Relaxed structures from a DFT study of Al(acac)(CH3)2 adsorbed on Al/Sc-terminated Al3Sc(111)

They can include metastable forms and reference structures, such as a clean host or a free molecule. Learned potentials proposed many of the starting structures, and made any amorphous part.

A slab (Al85C7H13O2Sc28), relaxed in rev-vdW-DF2 with the first 56 atoms held:
135
Lattice="15.3199 0 0 -7.66 13.2674 0 0 0 25" pbc="T T F"
Sc 0 0 6
Al 7.66 0 6
Al 2.736 0.948 6
Al 10.396 0.948 6
Sc 5.471 1.895 6
Al 13.131 1.895 6
Al 0.547 2.843 6
Al 8.207 2.843 6
Al 3.283 3.791 6
Sc 10.943 3.791 6
Al -1.641 4.738 6
Al 6.019 4.738 6
Sc 1.094 5.686 6
Al 8.754 5.686 6
Al -3.83 6.634 6
Al 3.83 6.634 6
Al -1.094 7.581 6
Sc 6.566 7.581 6
Al 1.641 8.529 6
Al 9.301 8.529 6
Sc -3.283 9.477 6
Al 4.377 9.477 6
Al -0.547 10.424 6
Al 7.113 10.424 6
Al -5.471 11.372 6
Sc 2.189 11.372 6
Al -2.736 12.32 6
Al 4.924 12.32 6
Al 6.019 0.316 8.364
Al 13.678 0.316 8.364
Al 1.094 1.264 8.364
Sc 8.754 1.264 8.364
Al 3.83 2.211 8.364
Al 11.49 2.211 8.364
Sc -1.094 3.159 8.364
Al 6.566 3.159 8.364
Al 1.641 4.107 8.364
Al 9.301 4.107 8.364
Sc 4.377 5.054 8.364
Al 12.037 5.054 8.364
Al -0.547 6.002 8.364
Al 7.113 6.002 8.364
Al 2.189 6.95 8.364
Sc 9.848 6.95 8.364
Al -2.736 7.897 8.364
Al 4.924 7.897 8.364
Sc 0 8.845 8.364
Al 7.66 8.845 8.364
Al -4.924 9.793 8.364
Al 2.736 9.793 8.364
Al -2.189 10.74 8.364
Sc 5.471 10.74 8.364
Al 0.547 11.688 8.364
Al 8.207 11.688 8.364
Sc -4.377 12.636 8.364
Al 3.283 12.636 8.364
Sc 12.028 0.63 10.704
Al -0.56 1.571 10.746
Al -0.009 4.44 10.749
Sc 7.661 4.429 10.715
Sc -2.199 6.323 10.704
Sc 3.289 8.223 10.712
Sc 8.757 10.112 10.706
Sc -1.088 11.995 10.717
Al 4.399 0.622 10.761
Al 7.155 1.571 10.767
Al 9.828 2.507 10.768
Al 4.946 3.479 10.758
Al 12.617 3.47 10.781
Al 2.759 5.379 10.788
Al 10.38 5.406 10.767
Al 5.446 6.295 10.785
Al 0.539 7.281 10.781
Al 8.24 7.268 10.776
Al -4.399 8.195 10.772
Al -1.604 9.15 10.779
Al 6.013 9.199 10.774
Al 1.075 10.078 10.778
Al -3.84 11.092 10.782
Al 3.867 11.053 10.778
Al 6.55 11.996 10.786
Al -6 12.944 10.785
Al 1.635 12.974 10.77
Sc 2.205 2.528 10.926
Sc -0.016 0.035 13.138
Sc 5.54 1.885 13.141
Al 0.371 2.88 13.115
Sc 10.916 3.804 13.052
Sc 1.068 5.667 13.137
Sc 6.573 7.604 13.062
Sc -3.279 9.464 13.06
Sc 2.197 11.366 13.062
Al 13.06 1.916 13.197
Al 8.256 2.82 13.188
Al -1.712 4.754 13.189
Al 6.043 4.776 13.184
Al 3.832 6.666 13.198
Al -1.098 7.601 13.23
Al 1.62 8.541 13.238
Al 7.084 10.433 13.232
Al -5.474 11.354 13.195
Al -2.721 12.289 13.183
Al 4.916 12.308 13.241
Al 0.06 13.261 13.209
Al 2.816 0.798 13.329
Al 10.383 0.95 13.261
Al 3.421 3.911 13.332
Al 8.758 5.72 13.262
Al 11.459 6.644 13.257
Al 9.305 8.526 13.252
Al 4.394 9.499 13.255
Al -0.535 10.397 13.263
O 2.435 1.126 15.206
O 2.932 3.745 15.207
H 5.595 0.953 15.313
C 1.05 1.453 15.254
H 5.939 2.744 15.326
C 1.525 3.946 15.259
H 1.478 6.171 15.274
H 7.849 12.669 15.273
C 0.706 2.81 15.474
C 5.395 1.917 15.833
H -0.328 3.007 15.771
C 0.204 0.366 15.851
C 1.136 5.268 15.853
H 14.491 0.696 16.016
H 0.054 5.342 16.016
Al 3.491 2.281 16.211
H 0.641 0.052 16.816
H 5.935 1.803 16.789
H 1.657 5.403 16.818
C 2.866 2.401 18.066
H 1.786 2.592 18.169
H 3.083 1.469 18.613
H 3.389 3.208 18.605

A slab (Al85C7H13O2Sc28), relaxed in rev-vdW-DF2 with the first 56 atoms held:
135
Lattice="15.3199 0 0 -7.66 13.2674 0 0 0 25" pbc="T T F"
Sc 0 0 6
Al 7.66 0 6
Al 2.736 0.948 6
Al 10.396 0.948 6
Sc 5.471 1.895 6
Al 13.131 1.895 6
Al 0.547 2.843 6
Al 8.207 2.843 6
Al 3.283 3.791 6
Sc 10.943 3.791 6
Al -1.641 4.738 6
Al 6.019 4.738 6
Sc 1.094 5.686 6
Al 8.754 5.686 6
Al -3.83 6.634 6
Al 3.83 6.634 6
Al -1.094 7.581 6
Sc 6.566 7.581 6
Al 1.641 8.529 6
Al 9.301 8.529 6
Sc -3.283 9.477 6
Al 4.377 9.477 6
Al -0.547 10.424 6
Al 7.113 10.424 6
Al -5.471 11.372 6
Sc 2.189 11.372 6
Al -2.736 12.32 6
Al 4.924 12.32 6
Al 6.019 0.316 8.364
Al 13.678 0.316 8.364
Al 1.094 1.264 8.364
Sc 8.754 1.264 8.364
Al 3.83 2.211 8.364
Al 11.49 2.211 8.364
Sc -1.094 3.159 8.364
Al 6.566 3.159 8.364
Al 1.641 4.107 8.364
Al 9.301 4.107 8.364
Sc 4.377 5.054 8.364
Al 12.037 5.054 8.364
Al -0.547 6.002 8.364
Al 7.113 6.002 8.364
Al 2.189 6.95 8.364
Sc 9.848 6.95 8.364
Al -2.736 7.897 8.364
Al 4.924 7.897 8.364
Sc 0 8.845 8.364
Al 7.66 8.845 8.364
Al -4.924 9.793 8.364
Al 2.736 9.793 8.364
Al -2.189 10.74 8.364
Sc 5.471 10.74 8.364
Al 0.547 11.688 8.364
Al 8.207 11.688 8.364
Sc -4.377 12.636 8.364
Al 3.283 12.636 8.364
Sc 12.062 0.624 10.734
Sc 2.192 2.54 10.718
Al 9.85 2.545 10.743
Sc 7.664 4.408 10.733
Sc -2.18 6.339 10.713
Sc 3.288 8.214 10.73
Sc 8.769 10.096 10.695
Sc -1.112 12.002 10.703
Al 4.336 0.606 10.777
Al -0.524 1.591 10.762
Al 7.145 1.563 10.782
Al 4.915 3.5 10.771
Al 12.595 3.507 10.772
Al -0.028 4.397 10.785
Al 2.77 5.372 10.78
Al 10.403 5.388 10.795
Al 5.45 6.286 10.767
Al 8.247 7.245 10.773
Al 0.54 7.304 10.783
Al -4.395 8.184 10.78
Al -1.607 9.162 10.781
Al 6.013 9.162 10.751
Al 1.078 10.099 10.798
Al 3.827 11.046 10.791
Al -3.843 11.084 10.777
Al 6.568 11.976 10.8
Al -5.998 12.948 10.793
Al 1.636 12.97 10.809
Al 13.146 2.069 13.026
Al 10.334 1.018 13.107
Sc 5.436 1.895 13.059
Sc 1.097 5.697 13.067
Sc 6.559 7.547 13.055
Sc -3.287 9.478 13.067
Al 7.15 10.286 13.101
Al 7.585 0.008 13.188
Al 8.175 2.772 13.223
Al 0.539 2.862 13.231
Sc 10.927 3.797 13.217
Al 8.745 5.731 13.205
Al 4.411 9.496 13.215
Al -5.456 11.379 13.235
Sc 2.16 11.38 13.168
Al -2.779 12.326 13.248
Al 4.875 12.302 13.213
Sc 7.617 13.241 13.182
Al 2.72 0.931 13.261
Al 3.283 3.813 13.261
Al 5.995 4.731 13.275
Al -1.623 4.781 13.273
Al 3.826 6.623 13.265
Al -3.834 6.655 13.255
Al -1.079 7.615 13.259
Al 1.622 8.531 13.274
Al 9.319 8.49 13.268
Al -0.562 10.413 13.27
O 3.356 12.906 14.287
O 6.116 12.735 14.596
H 10.104 4.322 15.239
Al 12.013 2.167 15.533
C 11.235 0.198 15.707
H 9.131 0.75 15.916
C 10.684 3.648 15.915
C 5.825 12.36 15.893
H 7.207 10.728 16.099
C 9.892 0.127 16.411
H -0.856 1.758 16.4
C 4.609 12.658 16.396
H 9.888 3.163 16.507
H 1.849 12.357 16.463
H -1.338 3.456 16.597
H 11.231 4.337 16.581
C 6.935 11.671 16.606
H 7.839 12.306 16.606
C 13.623 2.416 16.669
H 10.001 0.495 17.444
H 4.41 12.369 17.431
H 6.658 11.449 17.645
H 13.378 2.22 17.728

A slab (Al85C7H13O2Sc28), relaxed in rev-vdW-DF2 with the first 56 atoms held:
135
Lattice="15.3199 0 0 -7.66 13.2674 0 0 0 25" pbc="T T F"
Sc 0 0 6
Al 7.66 0 6
Al 2.736 0.948 6
Al 10.396 0.948 6
Sc 5.471 1.895 6
Al 13.131 1.895 6
Al 0.547 2.843 6
Al 8.207 2.843 6
Al 3.283 3.791 6
Sc 10.943 3.791 6
Al -1.641 4.738 6
Al 6.019 4.738 6
Sc 1.094 5.686 6
Al 8.754 5.686 6
Al -3.83 6.634 6
Al 3.83 6.634 6
Al -1.094 7.581 6
Sc 6.566 7.581 6
Al 1.641 8.529 6
Al 9.301 8.529 6
Sc -3.283 9.477 6
Al 4.377 9.477 6
Al -0.547 10.424 6
Al 7.113 10.424 6
Al -5.471 11.372 6
Sc 2.189 11.372 6
Al -2.736 12.32 6
Al 4.924 12.32 6
Al 6.019 0.316 8.364
Al 13.678 0.316 8.364
Al 1.094 1.264 8.364
Sc 8.754 1.264 8.364
Al 3.83 2.211 8.364
Al 11.49 2.211 8.364
Sc -1.094 3.159 8.364
Al 6.566 3.159 8.364
Al 1.641 4.107 8.364
Al 9.301 4.107 8.364
Sc 4.377 5.054 8.364
Al 12.037 5.054 8.364
Al -0.547 6.002 8.364
Al 7.113 6.002 8.364
Al 2.189 6.95 8.364
Sc 9.848 6.95 8.364
Al -2.736 7.897 8.364
Al 4.924 7.897 8.364
Sc 0 8.845 8.364
Al 7.66 8.845 8.364
Al -4.924 9.793 8.364
Al 2.736 9.793 8.364
Al -2.189 10.74 8.364
Sc 5.471 10.74 8.364
Al 0.547 11.688 8.364
Al 8.207 11.688 8.364
Sc -4.377 12.636 8.364
Al 3.283 12.636 8.364
Sc 12.04 0.633 10.705
Sc 2.193 2.519 10.716
Sc 7.649 4.419 10.7
Al -4.387 8.228 10.742
Sc 3.285 8.22 10.716
Sc 8.746 10.111 10.71
Sc -1.089 12.013 10.714
Al 4.359 0.602 10.775
Al -0.559 1.615 10.782
Al 7.151 1.576 10.779
Al 9.837 2.523 10.791
Al 4.917 3.497 10.769
Al 12.605 3.469 10.794
Al 0.023 4.417 10.759
Al 2.777 5.362 10.768
Al 10.384 5.364 10.757
Al 5.449 6.297 10.768
Al 0.57 7.275 10.763
Al 8.238 7.259 10.78
Al -1.618 9.173 10.776
Al 6.004 9.196 10.767
Al 1.07 10.086 10.785
Al -3.84 11.079 10.774
Al 3.862 11.058 10.776
Al 6.545 11.984 10.771
Al -5.982 12.94 10.778
Al 1.635 12.991 10.777
Sc -2.169 6.331 10.92
Sc 5.479 1.886 13.061
Sc 1.163 5.672 13.146
Al 11.316 6.612 13.121
Sc 6.54 7.594 13.052
Sc -3.305 9.464 13.106
Sc 2.196 11.392 13.063
Sc 7.664 13.25 13.06
Al 10.368 0.953 13.239
Al 13.126 1.872 13.201
Al 0.556 2.804 13.173
Al 8.195 2.83 13.236
Al 3.345 3.781 13.203
Sc 10.924 3.832 13.159
Al 8.672 5.707 13.187
Al 3.877 6.61 13.192
Al 9.248 8.534 13.199
Al 1.667 8.56 13.194
Al -0.547 10.451 13.195
Al -5.47 11.385 13.241
Al -2.758 12.327 13.237
Al 4.927 12.314 13.25
Al 7.679 0.02 13.256
Al 2.746 0.918 13.262
Al -1.555 4.589 13.295
Al 6.005 4.738 13.26
Al 4.381 9.509 13.263
Al 7.084 10.431 13.257
Al -0.958 7.703 13.359
O -2.002 4.962 15.118
C 11.917 5.34 15.099
H 11.036 3.299 15.313
H 1.228 4.685 15.282
H 1.547 6.48 15.345
O -1.399 7.549 15.303
H -2.758 9.974 15.308
C -3.657 6.723 15.495
C -2.766 7.78 15.484
C 11.083 4.302 15.818
C 1.006 5.633 15.821
H 10.636 6.953 15.79
H 10.055 4.649 15.986
C -3.115 9.144 15.976
H -4.193 9.256 16.147
Al -0.901 5.987 16.202
H 11.547 4.061 16.789
H 1.533 5.5 16.782
H -2.573 9.348 16.916
C -1.5 6.009 18.069
H -2.567 6.241 18.203
H -1.32 5.03 18.544
H -0.931 6.749 18.656

A slab (Al85C7H13O2Sc28), relaxed in rev-vdW-DF2 with the first 56 atoms held:
135
Lattice="15.3199 0 0 -7.66 13.2674 0 0 0 25" pbc="T T F"
Sc 0 0 6
Al 7.66 0 6
Al 2.736 0.948 6
Al 10.396 0.948 6
Sc 5.471 1.895 6
Al 13.131 1.895 6
Al 0.547 2.843 6
Al 8.207 2.843 6
Al 3.283 3.791 6
Sc 10.943 3.791 6
Al -1.641 4.738 6
Al 6.019 4.738 6
Sc 1.094 5.686 6
Al 8.754 5.686 6
Al -3.83 6.634 6
Al 3.83 6.634 6
Al -1.094 7.581 6
Sc 6.566 7.581 6
Al 1.641 8.529 6
Al 9.301 8.529 6
Sc -3.283 9.477 6
Al 4.377 9.477 6
Al -0.547 10.424 6
Al 7.113 10.424 6
Al -5.471 11.372 6
Sc 2.189 11.372 6
Al -2.736 12.32 6
Al 4.924 12.32 6
Al 6.019 0.316 8.364
Al 13.678 0.316 8.364
Al 1.094 1.264 8.364
Sc 8.754 1.264 8.364
Al 3.83 2.211 8.364
Al 11.49 2.211 8.364
Sc -1.094 3.159 8.364
Al 6.566 3.159 8.364
Al 1.641 4.107 8.364
Al 9.301 4.107 8.364
Sc 4.377 5.054 8.364
Al 12.037 5.054 8.364
Al -0.547 6.002 8.364
Al 7.113 6.002 8.364
Al 2.189 6.95 8.364
Sc 9.848 6.95 8.364
Al -2.736 7.897 8.364
Al 4.924 7.897 8.364
Sc 0 8.845 8.364
Al 7.66 8.845 8.364
Al -4.924 9.793 8.364
Al 2.736 9.793 8.364
Al -2.189 10.74 8.364
Sc 5.471 10.74 8.364
Al 0.547 11.688 8.364
Al 8.207 11.688 8.364
Sc -4.377 12.636 8.364
Al 3.283 12.636 8.364
Sc 12.041 0.625 10.712
Sc 2.179 2.526 10.709
Al 9.863 2.518 10.745
Sc -2.188 6.322 10.71
Al 5.46 6.334 10.749
Sc 3.283 8.211 10.716
Sc 8.762 10.12 10.721
Sc -1.091 11.992 10.7
Al 4.373 0.62 10.792
Al -0.559 1.608 10.776
Al 7.112 1.568 10.758
Al 4.913 3.486 10.792
Al 12.612 3.466 10.781
Al -0.026 4.4 10.775
Al 2.776 5.361 10.789
Al 10.404 5.39 10.774
Al 0.537 7.29 10.774
Al 8.225 7.293 10.756
Al -4.401 8.19 10.787
Al -1.607 9.153 10.775
Al 6.011 9.2 10.753
Al 1.074 10.077 10.77
Al 3.864 11.048 10.768
Al -3.836 11.09 10.779
Al 6.551 11.986 10.773
Al -5.976 12.95 10.781
Al 1.633 12.978 10.777
Sc 7.667 4.448 10.916
Sc 0.002 0.009 13.063
Al 8.203 2.674 13.121
Sc 10.929 3.77 13.114
Sc 1.075 5.683 13.062
Sc 6.552 7.628 13.087
Sc -3.271 9.489 13.063
Sc 2.198 11.345 13.052
Al 2.739 0.921 13.241
Al 10.406 0.898 13.204
Sc 5.512 1.885 13.16
Al 0.524 2.847 13.249
Al 3.248 3.784 13.2
Al -1.633 4.712 13.229
Al -3.809 6.646 13.192
Al 3.8 6.646 13.209
Al 9.306 8.566 13.228
Al 4.383 9.524 13.195
Al 7.094 10.465 13.219
Al -2.744 12.31 13.231
Al 0.029 13.192 13.186
Al 13.142 1.9 13.256
Al 5.846 4.817 13.275
Al -1.091 7.594 13.259
Al 1.619 8.519 13.26
Al -0.537 10.395 13.254
Al -5.449 11.4 13.263
Al 4.933 12.304 13.263
Al 8.85 5.851 13.353
C 6.861 3.094 15.087
O 6.276 4.422 15.088
H 6.471 8.31 15.182
H 4.966 1.933 15.31
H 11.339 4.426 15.314
O 8.744 5.407 15.291
C 8.263 3.053 15.492
C 9.173 4.092 15.488
C 5.953 2.124 15.813
H 8.642 2.073 15.796
H 6.442 1.157 15.986
C 10.572 3.953 15.984
C 6.436 7.546 15.99
Al 7.108 5.695 16.147
H 10.843 2.905 16.161
H 5.391 7.543 16.343
H 5.649 2.556 16.782
H 7.031 8.047 16.779
H 10.692 4.524 16.922
C 7.202 5.095 18.014
H 7.491 4.04 18.14
H 6.227 5.223 18.514
H 7.925 5.698 18.588
